Relaxed crystal structures

AlNbO4 (C2/m), relaxed in r2SCAN:
{"group": "C2/m", "cell": {"a": 11.828, "b": 3.769, "c": 6.61, "beta": 105.91}, "sites": [["Nb", "4i", 0.1905, 0, 0.2521], ["Al", "4i", 0.0994, 0, 0.6814], ["O", "4i", 0.0624, 0, 0.3778], ["O", "4i", 0.1291, 0, 0.9748], ["O", "4i", 0.2658, 0, 0.6721], ["O", "4i", 0.3651, 0, 0.3056]]}

AlNbO4 (I41md), relaxed in r2SCAN:
{"group": "I4_1md", "cell": {"a": 6.467, "c": 5.918}, "sites": [["Al", "4a", 0, 0, 0], ["Nb", "4a", 0, 0, 0.511], ["O", "8b", 0, 0.3005, 0.0004], ["O", "8b", 0, 0.3055, 0.4847]]}
